Relaxed structures: P21/m HfS3(001) on Ia-3 In2O3(110)

4 cells of HfS3(001) on 1 of In2O3(110), with [120] along [1-1-1]; the film is strained by −0.1% and −0.4% in the plane and +0.4% along its normal. The learned potential PET-MAD placed the film on the substrate, for up to three pairs of terminations. DFT then relaxed up to 6 Å on each side of the interface, with the rest of the substrate held and the rest of the film rigid, and the same atoms of each slab alone.

The interface (24 Hf, 48 In, 72 O and 72 S atoms), relaxed in r2SCAN+rVV10:
216
Lattice="8.7904 0 0 -2.9301 8.2877 0 0 0 60.48" pbc="T T F"
O 5.238 4.043 7.038
O 7.971 2.082 7.096
O 3.271 1.745 7.268
In 1.256 2.319 7.336
O 2.665 6.654 7.267
In -1.455 4.167 7.458
O 0.714 4.318 7.55
In 1.458 8.286 7.45
In 4.649 6.015 7.627
O -2.014 6.248 7.57
In 4.574 2.972 8.779
O 5.415 0.959 9.023
In 1.666 5.467 9.04
O 0.418 7.234 8.964
O 0.979 1.196 9.059
In 7.533 1.316 9.113
O 6.699 3.355 9.345
O 3.728 4.884 9.268
O 4.901 7.501 9.262
In -1.678 7.342 9.36
O 3.621 2.295 10.619
O 0.862 4.142 10.559
In 4.191 0.141 10.696
O 6.532 5.861 10.863
In 4.378 6.213 10.923
In 1.471 2.06 10.957
O 2.234 6.554 10.958
O 8.112 1.843 11.191
In -1.255 3.996 11.172
O -0.832 8.263 11.244
O 5.007 0.755 12.545
In 1.661 5.041 12.464
O 5.007 7.531 12.541
O 3.887 4.938 12.605
In 4.199 2.83 12.705
In -1.662 6.974 12.705
O 6.29 3.239 12.805
In 7.129 1.175 12.945
O 1.973 2.9 12.865
O -0.429 5.159 12.868
O 1.973 6.181 14.24
O -0.69 8.175 14.176
In 4.199 6.355 14.258
O -0.429 2.224 14.435
In 4.395 0 14.499
In -1.465 4.144 14.499
O 6.29 6.064 14.563
In 1.661 1.933 14.74
O 6.55 0.113 14.822
O 3.887 2.107 14.759
O 6.29 3.129 16.13
O 3.887 5.387 16.134
In -1.269 7.113 16.053
O -0.429 5.049 16.194
In 7.522 1.314 16.293
In 1.661 5.458 16.293
O 1.973 3.35 16.393
O 0.853 0.757 16.457
In 4.199 3.247 16.534
O 0.853 7.533 16.453
In 7.129 4.283 17.847
O -2.24 6.439 17.828
O 3.783 8.286 17.764
O 3.62 1.735 18.024
In 1.465 2.072 18.088
In 4.395 6.216 18.088
O -0.69 2.408 18.151
O 2.24 5.992 18.347
In 1.661 8.149 18.328
O 5.007 4.146 18.411
In 7.522 0.897 19.641
O 2.077 3.387 19.718
O -0.853 4.899 19.722
O 0.957 0.794 19.782
In 4.199 2.83 19.882
In -1.662 6.974 19.882
O 5.431 1.015 20.046
O 4.903 7.044 20.042
O 0.429 7.383 19.982
In 1.269 5.319 20.123
O 7.833 2.037 21.417
In 1.269 2.211 21.436
O 5.17 4.031 21.353
O 2.501 6.368 21.613
In 4.395 0 21.676
O 3.36 1.92 21.74
In -1.465 4.144 21.676
In 4.592 6.077 21.917
O -1.973 6.25 21.936
O 0.69 4.257 22
In 4.61 2.972 23.205
O 0.96 1.22 23.297
O 0.411 7.268 23.307
O 5.439 0.888 23.362
In 7.522 1.306 23.431
In 1.664 5.455 23.462
O 6.724 3.385 23.63
O 3.778 4.901 23.63
O 4.895 7.481 23.602
In -1.683 7.386 23.693
O 3.577 2.235 24.885
O 0.807 4.115 24.906
In 4.169 0.115 25.02
O 6.502 5.836 25.166
In 1.451 2.046 25.272
In 4.361 6.203 25.331
O 2.224 6.558 25.32
O 8.114 1.81 25.463
In -1.278 3.989 25.561
O -0.869 8.272 25.62
In 1.669 4.928 26.73
O 4.864 0.753 26.94
In 4.161 2.836 26.869
O 3.78 4.905 26.886
In -1.707 6.905 26.923
In 6.913 1.05 26.978
O 6.279 3.099 27.041
O 5.089 7.562 26.985
O 2.012 2.823 27.192
O -0.344 5.364 27.182
S -1.196 7.665 29.639
S 2.941 1.064 29.721
S 7.606 1.444 29.677
S 0 3.147 29.72
S 4.656 3.499 29.732
S 5.85 5.185 29.676
S 1.76 5.594 29.656
S 2.954 7.29 29.728
Hf 0.874 1.256 31.247
Hf 6.727 3.332 31.247
Hf 3.807 5.398 31.245
Hf 0.878 7.456 31.237
S -0.595 5.395 32.148
S 5.265 1.247 32.155
S 2.334 3.323 32.155
S 5.271 7.466 32.151
S 2.337 0.208 33.094
S -0.596 2.281 33.1
S 5.267 4.361 33.108
S 2.332 6.429 33.101
Hf 6.731 0.211 34.011
Hf 3.801 2.283 34.011
Hf 0.87 4.355 34.011
Hf -2.06 6.427 34.011
S 0.01 0.026 35.558
S 4.663 0.412 35.572
S 5.87 2.098 35.558
S 1.733 2.484 35.572
S 2.94 4.17 35.558
S -1.197 4.556 35.572
S 0.01 6.242 35.558
S 4.663 6.628 35.572
S 2.252 0.089 38.632
S -0.678 2.161 38.632
S 5.182 4.233 38.632
S 2.252 6.305 38.632
S 6.913 0.472 38.65
S 3.983 2.544 38.65
S 1.053 4.615 38.65
S -1.877 6.687 38.65
Hf 0.193 0.288 40.197
Hf 6.054 2.36 40.197
Hf 3.124 4.432 40.197
Hf 0.193 6.504 40.197
S 4.587 0.289 41.104
S 1.657 2.36 41.104
S -1.273 4.432 41.104
S 4.587 6.504 41.104
S 7.52 1.325 42.051
S 4.59 3.397 42.051
S 1.659 5.469 42.051
S -1.271 7.541 42.051
Hf 3.123 1.325 42.961
Hf 0.193 3.397 42.961
Hf 6.053 5.468 42.961
Hf 3.123 7.54 42.961
S 5.193 1.139 44.508
S 1.056 1.525 44.522
S 2.263 3.212 44.508
S 6.916 3.597 44.522
S -0.667 5.283 44.508
S 3.986 5.669 44.522
S 5.193 7.355 44.508
S 1.056 7.741 44.522
S 7.434 1.203 47.581
S 3.306 1.585 47.6
S 4.504 3.275 47.581
S 0.375 3.657 47.6
S 1.574 5.347 47.581
S 6.236 5.729 47.6
S -1.356 7.419 47.581
S 3.306 7.801 47.6
Hf 5.376 1.401 49.146
Hf 2.446 3.473 49.146
Hf -0.484 5.545 49.146
Hf 5.376 7.617 49.146
S 0.981 1.401 50.048
S 6.841 3.473 50.048
S 3.911 5.545 50.048
S 0.981 7.617 50.048
S 6.841 0.367 50.991
S 3.911 2.439 50.991
S 0.981 4.511 50.991
S -1.949 6.583 50.991
Hf 2.445 0.365 51.898
Hf -0.485 2.437 51.898
Hf 5.376 4.509 51.898
Hf 2.445 6.581 51.898
S 4.511 0.182 53.444
S 1.581 2.254 53.444
S -1.349 4.326 53.444
S 4.511 6.398 53.444
S 0.385 0.558 53.46
S 6.245 2.63 53.46
S 3.315 4.702 53.46
S 0.385 6.774 53.46

The strained slab of P21/m HfS3(001) alone (24 Hf and 72 S atoms), relaxed in r2SCAN+rVV10:
96
Lattice="8.7904 0 0 -2.9301 8.2877 0 0 0 38.4" pbc="T T F"
S 2.91 1.037 7.333
S 7.575 1.411 7.318
S -0.02 3.109 7.333
S 4.645 3.482 7.318
S 5.84 5.181 7.333
S 1.715 5.554 7.318
S 2.91 7.253 7.333
S -1.215 7.626 7.318
Hf 0.845 1.219 8.88
Hf 6.705 3.291 8.88
Hf 3.775 5.362 8.88
Hf 0.845 7.434 8.88
S 5.243 1.218 9.787
S 2.313 3.29 9.787
S -0.617 5.362 9.787
S 5.243 7.434 9.787
S 2.311 0.181 10.728
S -0.619 2.253 10.728
S 5.241 4.325 10.728
S 2.311 6.397 10.728
Hf 6.707 0.179 11.632
Hf 3.777 2.251 11.632
Hf 0.846 4.323 11.632
Hf -2.084 6.395 11.632
S 4.639 0.38 13.194
S 5.846 2.066 13.18
S 1.709 2.452 13.194
S 2.916 4.138 13.18
S -1.221 4.524 13.194
S -0.014 6.21 13.18
S 4.639 6.596 13.194
S 5.846 8.282 13.18
S 2.228 0.058 16.253
S 6.889 0.44 16.272
S -0.702 2.13 16.253
S 3.959 2.512 16.272
S 5.158 4.201 16.253
S 1.029 4.584 16.272
S 2.228 6.273 16.253
S -1.901 6.656 16.272
Hf 0.169 0.256 17.818
Hf 6.03 2.328 17.818
Hf 3.099 4.4 17.818
Hf 0.169 6.472 17.818
S 4.563 0.257 18.726
S 1.633 2.329 18.726
S -1.297 4.401 18.726
S 4.563 6.473 18.726
S 7.496 1.294 19.673
S 4.566 3.366 19.673
S 1.635 5.438 19.673
S -1.295 7.51 19.673
Hf 3.099 1.293 20.582
Hf 0.169 3.365 20.582
Hf 6.029 5.437 20.582
Hf 3.099 7.509 20.582
S 5.169 1.108 22.13
S 1.032 1.494 22.144
S 2.239 3.18 22.13
S 6.892 3.566 22.144
S -0.691 5.252 22.13
S 3.962 5.638 22.144
S 5.169 7.324 22.13
S 1.032 7.71 22.144
S 7.41 1.171 25.203
S 3.282 1.553 25.222
S 4.48 3.243 25.203
S 0.351 3.625 25.222
S 1.55 5.315 25.203
S 6.212 5.697 25.222
S -1.38 7.387 25.203
S 3.282 7.769 25.222
Hf 5.352 1.37 26.768
Hf 2.422 3.442 26.768
Hf -0.508 5.513 26.768
Hf 5.352 7.585 26.768
S 0.957 1.369 27.67
S 6.817 3.441 27.67
S 3.887 5.513 27.67
S 0.957 7.585 27.67
S 6.817 0.335 28.613
S 3.887 2.407 28.613
S 0.957 4.479 28.613
S -1.973 6.551 28.613
Hf 2.421 0.334 29.52
Hf -0.509 2.405 29.52
Hf 5.351 4.477 29.52
Hf 2.421 6.549 29.52
S 4.487 0.151 31.066
S 0.361 0.526 31.082
S 1.557 2.223 31.066
S 6.221 2.598 31.082
S -1.373 4.295 31.066
S 3.291 4.67 31.082
S 4.487 6.367 31.066
S 0.361 6.742 31.082

The interface (24 Hf, 48 In, 72 O and 72 S atoms), relaxed in r2SCAN+rVV10:
216
Lattice="8.7904 0 0 -2.9301 8.2877 0 0 0 60.48" pbc="T T F"
O 0.902 1.306 7.095
O 0.32 7.02 7.087
O 5.418 1.057 7.196
In 4.798 3.086 7.312
O 6.845 3.385 7.342
O 3.664 4.838 7.266
In 7.545 1.299 7.396
In 1.691 5.518 7.361
O 5 7.516 7.385
In -1.684 7.495 7.533
In 4.213 0.156 8.712
O 0.865 4.147 8.676
O 3.604 2.319 8.832
In 1.469 2.082 9.01
O 6.551 5.867 8.964
In 4.423 6.233 8.952
O 2.29 6.598 9.107
In -1.246 4.022 9.26
O 2.134 0.012 9.363
O -0.659 1.901 9.393
In 1.678 5.042 10.597
O 5.002 0.757 10.652
O 3.889 4.952 10.671
O 5.015 7.529 10.656
In -1.663 6.976 10.822
In 4.196 2.835 10.859
O 6.278 3.258 10.924
O 1.969 2.919 10.986
O -0.416 5.165 10.973
In 7.112 1.171 11.083
O 1.973 6.181 12.35
O -0.69 8.175 12.286
In 4.199 6.355 12.369
O -0.429 2.224 12.546
In 4.395 0 12.609
In -1.465 4.144 12.609
O 6.29 6.064 12.673
In 1.661 1.933 12.85
O 6.55 0.113 12.933
O 3.887 2.107 12.869
O 6.29 3.129 14.24
O 3.887 5.387 14.244
In -1.269 7.113 14.163
O -0.429 5.049 14.304
In 7.522 1.314 14.404
In 1.661 5.458 14.404
O 1.973 3.35 14.503
O 0.853 0.757 14.567
In 4.199 3.247 14.644
O 0.853 7.533 14.563
O -2.24 6.439 15.938
O 3.783 8.286 15.875
In 7.129 4.283 15.957
O 3.62 1.735 16.134
In 1.465 2.072 16.198
In 4.395 6.216 16.198
O -0.69 2.408 16.262
In 1.661 8.149 16.439
O 5.007 4.146 16.521
O 2.24 5.992 16.458
In 7.522 0.897 17.752
O 2.077 3.387 17.829
O -0.853 4.899 17.833
O 0.957 0.794 17.892
In 4.199 2.83 17.992
In -1.662 6.974 17.992
O 0.429 7.383 18.092
O 5.431 1.015 18.156
In 1.269 5.319 18.233
O 4.903 7.044 18.152
O 7.833 2.037 19.527
In 1.269 2.211 19.546
O 5.17 4.031 19.463
O 2.501 6.368 19.723
In 4.395 0 19.787
In -1.465 4.144 19.787
O 3.36 1.92 19.85
In 4.592 6.077 20.027
O -1.973 6.25 20.046
O 0.69 4.257 20.11
In 4.592 2.969 21.34
O 0.957 1.243 21.421
O 0.429 7.272 21.417
O 5.431 0.905 21.481
In 7.522 1.314 21.581
In 1.661 5.458 21.581
O 6.713 3.389 21.741
O 3.783 4.901 21.745
O 4.903 7.494 21.681
In -1.661 7.391 21.822
O 0.838 4.169 23.044
In 4.186 0.145 23.11
O 3.607 2.298 23.091
In 1.46 2.083 23.329
O 6.56 5.878 23.327
In 4.412 6.221 23.359
O 2.257 6.57 23.42
In -1.257 4.006 23.587
O 2.066 0.002 23.724
O 8.102 1.856 23.66
O 5.04 0.79 24.929
In 1.681 5.087 24.922
O 3.894 4.936 25.02
O 5.049 7.554 25.005
In 4.199 2.835 25.156
O 1.965 2.95 25.225
In -1.674 6.966 25.243
O 6.305 3.203 25.263
O -0.413 5.196 25.327
In 7.162 1.184 25.503
In 4.147 6.419 26.639
O 2.015 6.191 26.705
O -0.711 8.122 26.718
In -1.455 4.154 26.825
In 1.46 8.266 26.798
In 1.691 1.837 26.941
O -0.34 2.378 26.963
O 6.127 5.807 27.014
O 3.783 2.069 27.17
O 6.491 0.105 27.251
S 6.881 3.579 29.614
S 3.958 5.656 29.616
S -0.158 6.028 29.642
S 1.032 7.726 29.648
S 5.712 8.121 29.65
S 1.069 1.511 29.686
S 5.701 1.877 29.695
S 2.758 3.963 29.655
Hf 7.763 1.7 31.202
Hf 4.827 3.773 31.193
Hf 1.905 5.843 31.193
Hf -1.029 7.9 31.207
S 3.37 1.698 32.113
S 0.437 3.774 32.109
S 6.297 5.841 32.106
S 3.372 7.915 32.108
S 0.44 0.665 33.061
S 6.3 2.744 33.057
S 3.369 4.81 33.056
S 0.444 6.877 33.061
Hf 4.836 0.664 33.967
Hf 1.906 2.736 33.967
Hf -1.024 4.808 33.967
Hf 4.836 6.88 33.967
S 6.906 0.479 35.514
S 2.769 0.865 35.529
S 3.976 2.551 35.514
S -0.161 2.937 35.529
S 1.046 4.623 35.514
S 5.699 5.009 35.529
S -1.885 6.695 35.514
S 2.769 7.081 35.529
S 0.357 0.542 38.587
S 5.019 0.925 38.606
S 6.217 2.614 38.587
S 2.089 2.997 38.606
S 3.287 4.686 38.587
S -0.842 5.069 38.606
S 0.357 6.758 38.587
S 5.019 7.14 38.606
Hf 7.089 0.741 40.153
Hf 4.159 2.813 40.153
Hf 1.229 4.885 40.153
Hf -1.701 6.957 40.153
S 2.692 0.742 41.06
S -0.238 2.813 41.06
S 5.623 4.885 41.06
S 2.692 6.957 41.06
S 5.625 1.778 42.007
S 2.695 3.85 42.007
S -0.235 5.922 42.007
S 5.625 7.994 42.007
Hf 1.228 1.778 42.916
Hf 7.088 3.85 42.916
Hf 4.158 5.921 42.916
Hf 1.228 7.993 42.916
S 3.298 1.593 44.464
S 7.951 1.978 44.478
S 0.368 3.665 44.464
S 5.021 4.05 44.478
S 6.228 5.736 44.464
S 2.091 6.122 44.478
S 3.298 7.808 44.464
S -0.839 8.194 44.478
S 5.54 1.656 47.537
S 2.61 3.728 47.537
S -0.321 5.8 47.537
S 5.54 7.872 47.537
S 1.411 2.038 47.556
S 7.271 4.11 47.556
S 4.341 6.182 47.556
S 1.411 8.254 47.556
Hf 3.481 1.854 49.102
Hf 0.551 3.926 49.102
Hf 6.411 5.998 49.102
Hf 3.481 8.07 49.102
S 7.877 1.854 50.004
S 4.947 3.926 50.004
S 2.016 5.998 50.004
S -0.914 8.07 50.004
S 4.947 0.82 50.947
S 2.017 2.892 50.947
S -0.914 4.964 50.947
S 4.947 7.036 50.947
Hf 0.551 0.818 51.854
Hf 6.411 2.89 51.854
Hf 3.481 4.962 51.854
Hf 0.551 7.034 51.854
S 2.616 0.635 53.4
S 7.28 1.011 53.416
S -0.314 2.708 53.4
S 4.35 3.083 53.416
S 5.546 4.779 53.4
S 1.42 5.155 53.416
S 2.616 6.851 53.4
S -1.51 7.227 53.416
